Relaxed surfaces of RhCuAl2 (Fm-3m)

Miller indices refer to the conventional cell with roughly a = 6.0 Å. A slab's termination, or an adsorbate's site, needn't be the most stable one. Unless it was free, the lattice is the bulk crystal's, which may come from another functional.

A (331) slab (16 Al, 8 Cu and 8 Rh atoms), relaxed in r2SCAN with the first 12 atoms held:
32
Lattice="4.2058 0 0 2.1029 9.1663 0 0 0 24.9152" pbc="T T F"
Rh 4.206 6.754 10.581
Al 2.103 5.307 10.922
Cu 4.206 3.859 11.264
Al 2.103 2.412 11.605
Rh 4.206 0.965 11.946
Al 4.206 8.684 12.287
Cu 2.103 7.237 12.628
Al 4.206 5.789 12.969
Rh 2.103 4.342 13.31
Al 4.206 2.895 13.652
Cu 2.103 1.447 13.993
Al 0 0 14.334
Cu 4.206 2.719 7.449
Al 2.102 1.383 7.549
Rh 0 0.001 7.99
Al 4.206 7.756 8.132
Cu 2.102 6.353 8.598
Al 4.204 4.841 8.81
Rh 2.103 3.449 9.163
Al 4.207 1.909 9.636
Cu 2.103 0.468 9.951
Al 2.102 8.21 10.258
Rh 4.206 7.745 14.657
Al 2.104 6.285 14.98
Cu 4.206 4.835 15.276
Al 2.101 3.325 15.84
Rh 4.205 1.887 15.986
Al 2.103 0.531 16.471
Cu 2.103 8.208 16.662
Al 4.204 6.79 17.132
Rh 2.102 5.388 17.22
Al 4.206 3.947 17.583

A (221) slab (22 Al, 11 Cu and 11 Rh atoms), relaxed in r2SCAN:
44
Lattice="4.2058 0 0 0 12.6174 0 0 0 25.2445" pbc="T T F"
Al 2.103 1.359 7.364
Cu 2.103 6.14 7.934
Rh 0 12.585 7.864
Al 2.103 11.212 8.049
Al 0 4.829 8.179
Cu 0 9.899 8.684
Rh 2.103 3.503 8.769
Al 2.103 8.422 9.037
Al 0 2.124 9.063
Rh 0 7.064 9.511
Cu 2.103 0.698 9.765
Al 2.103 5.617 10.221
Al 0 11.94 10.199
Rh 2.103 10.531 10.612
Cu 0 4.157 10.688
Al 0 9.108 11.08
Al 2.103 2.791 11.191
Cu 2.103 7.741 11.559
Rh 0 1.41 11.683
Al 0 6.334 12.029
Al 2.103 12.604 12.183
Rh 2.103 4.907 12.622
Cu 0 11.215 12.622
Al 2.103 9.827 13.061
Al 0 3.48 13.216
Rh 0 8.404 13.561
Cu 2.103 2.073 13.685
Al 2.103 7.023 14.053
Al 0 0.706 14.164
Cu 0 5.656 14.556
Rh 2.103 11.9 14.632
Al 2.103 4.197 15.024
Al 0 10.49 15.046
Cu 2.103 9.115 15.479
Rh 0 2.75 15.734
Al 2.103 1.391 16.207
Al 0 7.689 16.182
Rh 2.103 6.311 16.475
Cu 0 12.532 16.561
Al 0 4.985 17.066
Al 2.103 11.218 17.196
Cu 2.103 3.673 17.31
Rh 0 9.846 17.381
Al 2.103 8.454 17.88

A (531) slab (44 Al, 22 Cu and 22 Rh atoms), relaxed in r2SCAN:
88
Lattice="7.2846 0 0 2.4282 14.3655 0 0 0 25.3991" pbc="T T F"
Rh 7.279 0.124 7.377
Al 2.337 0.884 7.564
Al 3.674 8.118 7.606
Cu 4.752 1.681 7.849
Al 7.272 2.49 7.945
Cu 6.001 8.971 7.892
Al 8.463 9.721 7.993
Rh 2.413 3.272 8.348
Al 4.853 4.121 8.346
Rh 3.596 10.447 8.334
Al 6.066 11.359 8.355
Cu 8.56 12.163 8.632
Cu 7.337 4.87 8.699
Al 2.469 5.758 8.767
Al 3.714 12.939 8.77
Rh 4.904 6.562 9.074
Rh 6.141 13.773 9.156
Al 7.274 7.381 9.281
Al 6.067 0.247 9.441
Cu 1.171 1.035 9.789
Cu 2.346 8.225 9.755
Al 3.598 1.886 10.023
Al 4.802 9.057 10.037
Rh 6.034 2.689 10.323
Rh 7.247 9.823 10.338
Al 1.225 3.498 10.481
Al 2.424 10.69 10.47
Cu 3.691 4.382 10.645
Cu 4.897 11.537 10.645
Al 6.119 5.177 10.864
Al 7.349 12.306 10.865
Rh 1.262 6.013 11.079
Rh 2.49 13.178 11.166
Al 3.679 6.799 11.366
Al 4.897 13.969 11.382
Cu 4.851 0.428 11.711
Cu 6.073 7.605 11.692
Al 7.255 1.241 11.997
Al 8.468 8.41 12.018
Rh 2.377 2.032 12.311
Rh 3.602 9.208 12.313
Al 4.807 2.884 12.503
Al 6.049 10.037 12.524
Cu 7.272 3.701 12.696
Cu 8.511 10.869 12.703
Al 2.45 4.534 12.875
Al 3.692 11.686 12.896
Rh 4.897 5.363 13.087
Rh 6.121 12.539 13.088
Al 7.316 6.161 13.381
Al 8.529 13.33 13.402
Cu 2.426 6.966 13.707
Cu 3.647 14.143 13.688
Al 3.602 0.602 14.017
Al 4.82 7.772 14.033
Rh 6.009 1.393 14.233
Rh 7.236 8.557 14.32
Al 1.15 2.264 14.534
Al 2.38 9.393 14.535
Cu 3.602 3.034 14.755
Cu 4.808 10.189 14.754
Al 6.075 3.881 14.929
Al 7.273 11.073 14.918
Rh 1.252 4.748 15.061
Rh 2.465 11.881 15.076
Al 3.697 5.514 15.362
Al 4.901 12.684 15.376
Cu 6.153 6.346 15.645
Cu 7.328 13.536 15.61
Al 2.431 14.323 15.958
Al 1.225 7.19 16.118
Rh 2.358 0.797 16.243
Rh 3.595 8.009 16.325
Al 4.784 1.632 16.629
Al 6.029 8.813 16.632
Cu 8.447 9.701 16.7
Cu 7.223 2.407 16.767
Al 2.432 3.212 17.044
Rh 4.902 4.123 17.065
Al 3.646 10.45 17.053
Rh 6.085 11.298 17.051
Al 7.321 4.849 17.406
Cu 2.498 5.6 17.507
Al 8.512 12.08 17.454
Cu 3.747 12.89 17.55
Al 4.824 6.452 17.794
Al 6.161 13.687 17.835
Rh 6.076 0.081 18.022
